Relaxed structures: F-43m ZnS(110) on P21 Te2O5(001)

5 cells of ZnS(110) on 4 of Te2O5(001), with [001] along [100]; the film is strained by +0.0% and −1.4% in the plane and +0.5% along its normal. The learned potential PET-MAD placed the film on the substrate, for up to three pairs of terminations. DFT then relaxed up to 6 Å on each side of the interface, with the rest of the substrate held and the rest of the film rigid, and the same atoms of each slab alone.

The interface (120 O, 50 S, 48 Te and 50 Zn atoms), relaxed in r2SCAN+rVV10:
268
Lattice="0 5.3706 0 -18.7231 0 0 0 0 56" pbc="T T F"
O -16.961 0.84 7.214
O -12.28 0.84 7.214
O -7.599 0.84 7.214
O -2.918 0.84 7.214
Te -18.451 1.297 8.1
Te -13.77 1.297 8.1
Te -9.09 1.297 8.1
Te -4.409 1.297 8.1
O -17.772 2.681 9.327
O -13.092 2.681 9.327
O -8.411 2.681 9.327
O -3.73 2.681 9.327
O -18.301 5.297 9.481
O -13.62 5.297 9.481
O -8.939 5.297 9.481
O -4.258 5.297 9.481
O -15.724 1.237 10.299
O -11.043 1.237 10.299
O -6.363 1.237 10.299
O -1.682 1.237 10.299
O -15.654 3.908 10.336
O -10.973 3.908 10.336
O -6.292 3.908 10.336
O -1.611 3.908 10.336
Te -16.894 2.623 11.011
Te -12.213 2.623 11.011
Te -7.532 2.623 11.011
Te -2.852 2.623 11.011
Te -14.571 5.284 11.159
Te -9.89 5.284 11.159
Te -5.209 5.284 11.159
Te -0.529 5.284 11.159
O -17.99 3.983 11.831
O -13.309 3.983 11.831
O -8.628 3.983 11.831
O -3.947 3.983 11.831
O -18.047 1.296 11.856
O -13.367 1.296 11.856
O -8.686 1.296 11.856
O -4.005 1.296 11.856
O -15.928 2.541 12.671
O -11.248 2.541 12.671
O -6.567 2.541 12.671
O -1.886 2.541 12.671
O -15.398 5.239 12.852
O -10.717 5.239 12.852
O -6.036 5.239 12.852
O -1.356 5.239 12.852
Te -16.373 1.25 14.032
Te -11.693 1.25 14.032
Te -7.012 1.25 14.032
Te -2.331 1.25 14.032
O -14.731 1.565 14.868
O -10.05 1.565 14.868
O -5.369 1.565 14.868
O -0.688 1.565 14.868
O -17.071 2.97 14.966
O -12.39 2.97 14.966
O -7.709 2.97 14.966
O -3.029 2.97 14.966
Te -18.714 3.286 15.802
Te -14.033 3.286 15.802
Te -9.352 3.286 15.802
Te -4.672 3.286 15.802
O -17.738 4.667 16.982
O -13.058 4.667 16.982
O -8.377 4.667 16.982
O -3.696 4.667 16.982
O -18.285 2.013 17.165
O -13.604 2.013 17.165
O -8.923 2.013 17.165
O -4.242 2.013 17.165
O -15.672 0.617 18.003
O -10.992 0.617 18.003
O -6.311 0.617 18.003
O -1.63 0.617 18.003
O -15.659 3.296 17.965
O -10.978 3.296 17.965
O -6.297 3.296 17.965
O -1.616 3.296 17.965
Te -16.887 4.66 18.634
Te -12.207 4.66 18.634
Te -7.526 4.66 18.634
Te -2.845 4.66 18.634
Te -14.547 1.944 18.827
Te -9.866 1.944 18.827
Te -5.186 1.944 18.827
Te -0.505 1.944 18.827
O -18.013 0.617 19.458
O -13.332 0.617 19.458
O -8.651 0.617 19.458
O -3.97 0.617 19.458
O -17.999 3.308 19.496
O -13.318 3.308 19.496
O -8.637 3.308 19.496
O -3.957 3.308 19.496
O -15.944 4.591 20.297
O -11.264 4.591 20.297
O -6.583 4.591 20.297
O -1.902 4.591 20.297
O -15.398 1.937 20.48
O -10.717 1.937 20.48
O -6.036 1.937 20.48
O -1.356 1.937 20.48
Te -16.373 3.318 21.659
Te -11.693 3.318 21.659
Te -7.012 3.318 21.659
Te -2.331 3.318 21.659
O -14.731 3.634 22.495
O -10.05 3.634 22.495
O -5.369 3.634 22.495
O -0.688 3.634 22.495
O -17.071 5.039 22.593
O -12.39 5.039 22.593
O -7.709 5.039 22.593
O -3.029 5.039 22.593
Te -18.714 5.354 23.429
Te -14.033 5.354 23.429
Te -9.352 5.354 23.429
Te -4.672 5.354 23.429
O -8.431 1.349 24.636
O -3.704 1.357 24.62
O -17.751 1.323 24.694
O -13.09 1.329 24.664
O -13.637 4.046 24.782
O -8.934 4.045 24.767
O -18.319 4.063 24.804
O -4.263 4.05 24.763
O -11.022 2.633 25.633
O -6.329 2.601 25.6
O -11.024 5.299 25.595
O -6.406 5.273 25.559
O -1.687 5.306 25.65
O -1.629 2.633 25.672
O -15.714 2.651 25.712
O -15.695 5.317 25.678
Te -12.228 1.296 26.328
Te -7.57 1.302 26.293
Te -2.889 1.336 26.302
Te -16.928 1.3 26.384
Te -9.888 3.959 26.418
Te -5.249 3.965 26.398
Te -14.549 3.967 26.465
Te -0.523 3.986 26.489
O -4.137 0.017 27.062
O -13.344 2.649 27.128
O -8.668 2.667 27.094
O -3.999 2.718 27.085
O -8.716 5.327 27.122
O -18.042 2.667 27.16
O -18.07 5.339 27.216
O -13.34 5.308 27.158
O -6.639 1.237 27.937
O -2.12 1.21 28.027
O -15.953 1.305 28.032
O -11.249 1.262 27.952
O -10.743 3.9 28.118
O -6.109 3.884 28.095
O -1.41 3.905 28.162
O -15.37 3.966 28.199
Te -2.628 5.048 29.194
Te -6.942 5.177 29.28
Te -11.326 5.252 29.372
Te -15.747 5.361 29.482
O -14.077 0.606 29.921
O -9.689 0.41 30.003
O -5.415 0.347 30.132
O -1.449 0.33 30.397
S -11.402 3.014 31.272
S -7.5 2.987 31.285
S -0.055 3.189 31.338
Zn -13.396 1.789 31.426
S -3.693 3.054 31.354
S -15.169 3.23 31.385
Zn -9.45 1.753 31.464
Zn -5.543 1.744 31.562
Zn -1.811 1.786 31.688
Zn -17.026 2.081 32.009
Zn -11.323 4.309 33.247
Zn -7.555 4.29 33.249
S -9.443 0.311 33.3
S -13.167 0.394 33.284
Zn -3.807 4.318 33.286
Zn -0.143 4.363 33.298
S -16.933 0.347 33.416
S -5.695 0.306 33.373
Zn -15.018 4.412 33.38
S -1.969 0.349 33.48
Zn -9.44 1.635 35.225
Zn -13.164 1.666 35.249
S -15.045 3.033 35.243
S -11.309 3.039 35.21
S -7.587 3.023 35.221
Zn -16.949 1.701 35.314
Zn -5.709 1.652 35.253
Zn -1.973 1.709 35.315
S -3.852 3.035 35.252
S -0.082 3.051 35.252
S -16.936 0.338 37.159
S -13.192 0.338 37.159
S -9.447 0.338 37.159
S -5.702 0.338 37.159
S -1.958 0.338 37.159
Zn -15.064 4.348 37.159
Zn -11.319 4.348 37.159
Zn -7.575 4.348 37.159
Zn -3.83 4.348 37.159
Zn -0.086 4.348 37.159
Zn -16.936 1.663 39.067
Zn -13.192 1.663 39.067
Zn -9.447 1.663 39.067
Zn -5.703 1.663 39.067
Zn -1.958 1.663 39.067
S -15.064 3.023 39.067
S -11.319 3.023 39.067
S -7.575 3.023 39.067
S -3.83 3.023 39.067
S -0.086 3.023 39.067
S -16.936 0.338 40.974
S -13.192 0.338 40.974
S -9.447 0.338 40.974
S -5.702 0.338 40.974
S -1.958 0.338 40.974
Zn -15.064 4.348 40.974
Zn -11.319 4.348 40.974
Zn -7.575 4.348 40.974
Zn -3.83 4.348 40.974
Zn -0.086 4.348 40.974
Zn -16.936 1.663 42.882
Zn -13.192 1.663 42.882
Zn -9.447 1.663 42.882
Zn -5.703 1.663 42.882
Zn -1.958 1.663 42.882
S -15.064 3.023 42.882
S -11.319 3.023 42.882
S -7.575 3.023 42.882
S -3.83 3.023 42.882
S -0.086 3.023 42.882
S -16.936 0.358 44.811
S -13.191 0.358 44.811
S -9.446 0.358 44.811
S -5.702 0.358 44.811
S -1.957 0.358 44.811
Zn -15.064 4.36 44.758
Zn -11.319 4.36 44.758
Zn -7.574 4.36 44.758
Zn -3.83 4.36 44.758
Zn -0.085 4.36 44.758
S -15.064 3.022 46.668
S -11.319 3.022 46.668
S -7.574 3.022 46.668
S -3.83 3.022 46.668
S -0.085 3.022 46.668
Zn -16.936 1.656 46.779
Zn -13.191 1.656 46.779
Zn -9.446 1.656 46.779
Zn -5.702 1.656 46.779
Zn -1.957 1.656 46.779
Zn -15.068 4.73 48.154
Zn -11.323 4.73 48.154
Zn -7.578 4.73 48.154
Zn -3.834 4.73 48.154
Zn -0.089 4.73 48.154
S -16.939 0.434 48.732
S -13.194 0.434 48.732
S -9.45 0.434 48.732
S -5.705 0.434 48.732
S -1.96 0.434 48.732

The strained slab of F-43m ZnS(110) alone (50 S and 50 Zn atoms), relaxed in r2SCAN+rVV10:
100
Lattice="0 5.3706 0 -18.7231 0 0 0 0 30.72" pbc="T T F"
S -15.102 3.102 6.646
S -11.355 3.101 6.647
S -7.61 3.102 6.646
S -3.866 3.101 6.648
S -0.122 3.101 6.648
Zn -16.974 2.028 7.226
Zn -13.229 2.029 7.227
Zn -9.483 2.029 7.226
Zn -5.739 2.028 7.226
Zn -1.995 2.027 7.226
Zn -15.097 4.323 8.601
Zn -11.352 4.324 8.602
Zn -7.608 4.324 8.601
Zn -3.863 4.323 8.602
Zn -0.119 4.323 8.602
S -16.97 0.318 8.714
S -13.225 0.32 8.715
S -9.481 0.32 8.715
S -5.736 0.319 8.714
S -1.992 0.319 8.714
Zn -16.97 1.657 10.623
Zn -13.225 1.658 10.623
Zn -9.48 1.658 10.623
Zn -5.736 1.657 10.623
Zn -1.991 1.657 10.623
S -15.098 3.025 10.572
S -11.353 3.026 10.573
S -7.608 3.026 10.573
S -3.864 3.024 10.573
S -0.119 3.024 10.573
S -16.97 0.316 12.501
S -13.225 0.316 12.501
S -9.481 0.316 12.501
S -5.736 0.316 12.501
S -1.991 0.316 12.501
Zn -15.098 4.327 12.501
Zn -11.353 4.327 12.501
Zn -7.608 4.327 12.501
Zn -3.864 4.327 12.501
Zn -0.119 4.327 12.501
Zn -16.97 1.641 14.408
Zn -13.225 1.641 14.408
Zn -9.481 1.641 14.408
Zn -5.736 1.641 14.408
Zn -1.992 1.641 14.408
S -15.098 3.002 14.408
S -11.353 3.002 14.408
S -7.608 3.002 14.408
S -3.864 3.002 14.408
S -0.119 3.002 14.408
S -16.97 0.316 16.316
S -13.225 0.316 16.316
S -9.481 0.316 16.316
S -5.736 0.316 16.316
S -1.991 0.316 16.316
Zn -15.098 4.327 16.316
Zn -11.353 4.327 16.316
Zn -7.608 4.327 16.316
Zn -3.864 4.327 16.316
Zn -0.119 4.327 16.316
Zn -16.97 1.641 18.223
Zn -13.225 1.641 18.223
Zn -9.481 1.641 18.223
Zn -5.736 1.641 18.223
Zn -1.992 1.641 18.223
S -15.098 3.002 18.224
S -11.353 3.002 18.224
S -7.608 3.002 18.224
S -3.864 3.002 18.224
S -0.119 3.002 18.224
Zn -15.097 4.339 20.1
Zn -11.352 4.339 20.1
Zn -7.608 4.339 20.1
Zn -3.863 4.339 20.1
Zn -0.119 4.339 20.1
S -16.969 0.337 20.152
S -13.224 0.337 20.152
S -9.48 0.337 20.152
S -5.735 0.337 20.152
S -1.991 0.337 20.152
S -15.097 3.001 22.01
S -11.352 3.001 22.01
S -7.608 3.001 22.01
S -3.863 3.001 22.01
S -0.119 3.001 22.01
Zn -16.969 1.635 22.121
Zn -13.224 1.635 22.121
Zn -9.48 1.635 22.121
Zn -5.735 1.635 22.121
Zn -1.991 1.635 22.121
Zn -15.101 4.709 23.496
Zn -11.356 4.709 23.496
Zn -7.612 4.709 23.496
Zn -3.867 4.709 23.496
Zn -0.123 4.709 23.496
S -16.972 0.413 24.074
S -13.228 0.413 24.074
S -9.483 0.413 24.074
S -5.739 0.413 24.074
S -1.994 0.413 24.074
